ScCu2PS2 (I4/mmm)

This crystal was built from YCu2PS2 (I4/mmm; itself a randomly generated crystal) by replacing Y by Sc.

Structure relaxed by PBEsol in the program VASP. Relaxed separately: the machine-learned potential MACE-MPA-0.

Computing times, on virtual CPUs of a shared server
Method | k-points | One run
PBEsol (VASP) | 10×10×10 | 3.1 min on 1 CPU
MACE-MPA-0 | n/a | under 1 s on 1 CPU
One run is the wall time to compute the 6-atom cell from scratch, at fixed geometry with those k-points, plus any analysis of its bands, orbitals and charges, which differs between methods.

The density of states is a broadened average over interpolated bands, and can be 20% or more from the value at the Fermi level itself. The formation energy's elemental references include orthorhombic P and the S8 molecule.

Formation energy (eV/atom): PBEsol gives −0.536, MACE-MPA-0 gives −0.514
Volume per atom (Å³): PBEsol gives 17.81, MACE-MPA-0 gives 18.35
Bulk modulus (GPa): MACE-MPA-0 gives 74
Density of states at E_F (states/eV per atom): PBEsol gives 0.73
Highest phonon at Γ (cm⁻¹): MACE-MPA-0 gives 324

It has no band gap in PBEsol, and the states at the Fermi level are mainly Cu d and S p.

At 0 K, local-orbital PBE in the program CP2K finds no imaginary vibration at the zone centre.

The crystal is tetragonal (I4/mmm). Its primitive cell in extended XYZ format, in Å:
6
Lattice="0 -3.6722 0 -3.6722 0 0 1.8361 -1.8361 -7.9229" pbc="T T T"
P 0 0 0
S 0 -3.672 -5.332
S -1.836 -1.836 -2.591
Cu 0 -1.836 -3.961
Cu -1.836 -3.672 -3.961
Sc -1.836 -1.836 0